Relaxed surfaces of Mo2Ge2C (P63/mmc)

Miller indices refer to the conventional cell with roughly a = 3.1 Å, c = 18.1 Å. A slab's termination, or an adsorbate's site, needn't be the most stable one. Unless it was free, the lattice is the bulk crystal's, which may come from another functional.

A (0001) slab (2 C, 4 Ge and 4 Mo atoms), relaxed in r2SCAN:
10
Lattice="3.1823 0 0 -1.5912 2.756 0 0 0 28.9151" pbc="T T F"
Ge 0 1.837 7.011
Mo 1.591 0.919 9.184
C 0 0 10.238
Mo 0 1.837 11.395
Ge 1.591 0.919 13.245
Ge 1.591 0.919 15.671
Mo 0 1.837 17.52
C 0 0 18.677
Mo 1.591 0.919 19.731
Ge 0 1.837 21.904

A (0001) slab with H added as an adsorbate (6 C, 12 Ge, 1 H and 12 Mo atoms), relaxed in r2SCAN with the first 21 atoms held:
31
Lattice="0 5.512 0 -4.7735 2.756 0 0 0 28.9151" pbc="T T F"
Ge -3.182 1.837 5.761
Ge 0 1.837 5.761
Ge -1.591 4.593 5.761
Mo -1.591 0.919 7.934
Mo -3.182 3.675 7.934
Mo 0 3.675 7.934
C 0 0 8.988
C -1.591 2.756 8.988
C -3.182 5.512 8.988
Mo -3.182 1.837 10.145
Mo 0 1.837 10.145
Mo -1.591 4.593 10.145
Ge -1.591 0.919 11.995
Ge -3.182 3.675 11.995
Ge 0 3.675 11.995
Ge -1.591 0.919 14.421
Ge -3.182 3.675 14.421
Ge 0 3.675 14.421
Mo -3.182 1.837 16.27
Mo 0 1.837 16.27
Mo -1.591 4.593 16.27
C -0.002 0.001 17.405
C -1.589 2.757 17.405
C -3.182 5.51 17.405
Mo -1.602 0.925 18.474
Mo -3.182 3.663 18.474
Mo -4.763 6.437 18.474
Ge -3.182 1.837 20.372
Ge 0 1.837 20.61
Ge -1.591 4.593 20.61
H -3.182 1.837 21.895

A (0001) slab with H added as an adsorbate (6 C, 12 Ge, 1 H and 12 Mo atoms), relaxed in r2SCAN with the first 21 atoms held:
31
Lattice="0 5.512 0 -4.7735 2.756 0 0 0 28.9151" pbc="T T F"
Ge -3.182 1.837 5.761
Ge 0 1.837 5.761
Ge -1.591 4.593 5.761
Mo -1.591 0.919 7.934
Mo -3.182 3.675 7.934
Mo 0 3.675 7.934
C 0 0 8.988
C -1.591 2.756 8.988
C -3.182 5.512 8.988
Mo -3.182 1.837 10.145
Mo 0 1.837 10.145
Mo -1.591 4.593 10.145
Ge -1.591 0.919 11.995
Ge -3.182 3.675 11.995
Ge 0 3.675 11.995
Ge -1.591 0.919 14.421
Ge -3.182 3.675 14.421
Ge 0 3.675 14.421
Mo -3.182 1.837 16.27
Mo 0 1.837 16.27
Mo -1.591 4.593 16.27
C -0.026 0.014 17.409
C -1.591 2.728 17.408
C -3.157 5.526 17.409
Mo -3.183 3.674 18.448
Mo -4.773 6.43 18.448
Mo -1.591 0.921 18.525
H -1.591 0.925 20.327
Ge -3.437 1.989 20.639
Ge -1.591 4.276 20.644
Ge -4.519 4.745 20.639

A (0001) slab with Cl added as an adsorbate (6 C, 1 Cl, 12 Ge and 12 Mo atoms), relaxed in r2SCAN with the first 21 atoms held:
31
Lattice="0 5.512 0 -4.7735 2.756 0 0 0 28.9151" pbc="T T F"
Ge -3.182 1.837 5.761
Ge 0 1.837 5.761
Ge -1.591 4.593 5.761
Mo -1.591 0.919 7.934
Mo -3.182 3.675 7.934
Mo 0 3.675 7.934
C 0 0 8.988
C -1.591 2.756 8.988
C -3.182 5.512 8.988
Mo -3.182 1.837 10.145
Mo 0 1.837 10.145
Mo -1.591 4.593 10.145
Ge -1.591 0.919 11.995
Ge -3.182 3.675 11.995
Ge 0 3.675 11.995
Ge -1.591 0.919 14.421
Ge -3.182 3.675 14.421
Ge 0 3.675 14.421
Mo -3.182 1.837 16.27
Mo 0 1.837 16.27
Mo -1.591 4.593 16.27
C -1.59 2.756 17.401
C -3.182 5.513 17.401
C -0.001 5.512 17.402
Mo -3.181 3.675 18.473
Mo -0.001 3.675 18.476
Mo -1.591 6.429 18.476
Ge -1.591 4.593 20.348
Ge -3.186 1.842 20.618
Ge -4.772 4.588 20.618
Cl -1.596 4.59 22.496

A (0001) slab (6 C, 12 Ge and 12 Mo atoms), relaxed in HSE06+D4 with the first 21 atoms held:
30
Lattice="0 5.512 0 -4.7735 2.756 0 0 0 28.9151" pbc="T T F"
Ge -3.182 1.837 5.761
Ge 0 1.837 5.761
Ge -1.591 4.593 5.761
Mo -1.591 0.919 7.934
Mo -3.182 3.675 7.934
Mo 0 3.675 7.934
C 0 0 8.988
C -1.591 2.756 8.988
C -3.182 5.512 8.988
Mo -3.182 1.837 10.145
Mo 0 1.837 10.145
Mo -1.591 4.593 10.145
Ge -1.591 0.919 11.995
Ge -3.182 3.675 11.995
Ge 0 3.675 11.995
Ge -1.591 0.919 14.421
Ge -3.182 3.675 14.421
Ge 0 3.675 14.421
Mo -3.182 1.837 16.27
Mo 0 1.837 16.27
Mo -1.591 4.593 16.27
C 0 0 17.407
C -1.591 2.756 17.407
C -3.182 5.512 17.407
Mo -1.591 0.919 18.422
Mo -3.182 3.675 18.422
Mo 0 3.675 18.422
Ge -3.182 1.837 20.647
Ge 0 1.837 20.647
Ge -1.591 4.593 20.647

A (0001) slab with H added as an adsorbate (6 C, 12 Ge, 1 H and 12 Mo atoms), relaxed in HSE06+D4 with the first 21 atoms held:
31
Lattice="0 5.512 0 -4.7735 2.756 0 0 0 28.9151" pbc="T T F"
Ge -3.182 1.837 5.761
Ge 0 1.837 5.761
Ge -1.591 4.593 5.761
Mo -1.591 0.919 7.934
Mo -3.182 3.675 7.934
Mo 0 3.675 7.934
C 0 0 8.988
C -1.591 2.756 8.988
C -3.182 5.512 8.988
Mo -3.182 1.837 10.145
Mo 0 1.837 10.145
Mo -1.591 4.593 10.145
Ge -1.591 0.919 11.995
Ge -3.182 3.675 11.995
Ge 0 3.675 11.995
Ge -1.591 0.919 14.421
Ge -3.182 3.675 14.421
Ge 0 3.675 14.421
Mo -3.182 1.837 16.27
Mo 0 1.837 16.27
Mo -1.591 4.593 16.27
C -4.772 2.755 17.388
C -1.592 2.755 17.388
C -3.182 5.513 17.388
Mo -1.598 0.922 18.417
Mo -3.182 3.667 18.417
Mo -4.767 6.434 18.417
Ge -3.182 1.837 20.287
Ge 0 1.837 20.599
Ge -1.591 4.593 20.599
H -3.182 1.837 21.816

A (0001) slab with Cl added as an adsorbate (6 C, 1 Cl, 12 Ge and 12 Mo atoms), relaxed in HSE06+D4 with the first 21 atoms held:
31
Lattice="0 5.512 0 -4.7735 2.756 0 0 0 28.9151" pbc="T T F"
Ge -3.182 1.837 5.761
Ge 0 1.837 5.761
Ge -1.591 4.593 5.761
Mo -1.591 0.919 7.934
Mo -3.182 3.675 7.934
Mo 0 3.675 7.934
C 0 0 8.988
C -1.591 2.756 8.988
C -3.182 5.512 8.988
Mo -3.182 1.837 10.145
Mo 0 1.837 10.145
Mo -1.591 4.593 10.145
Ge -1.591 0.919 11.995
Ge -3.182 3.675 11.995
Ge 0 3.675 11.995
Ge -1.591 0.919 14.421
Ge -3.182 3.675 14.421
Ge 0 3.675 14.421
Mo -3.182 1.837 16.27
Mo 0 1.837 16.27
Mo -1.591 4.593 16.27
C -4.771 2.757 17.383
C -1.591 2.754 17.383
C -3.184 5.513 17.383
Mo -3.176 3.678 18.416
Mo -0.007 3.679 18.418
Mo -1.591 6.422 18.418
Ge -1.591 4.593 20.262
Ge -0.002 1.839 20.611
Ge -3.182 7.347 20.611
Cl -1.589 4.595 22.412
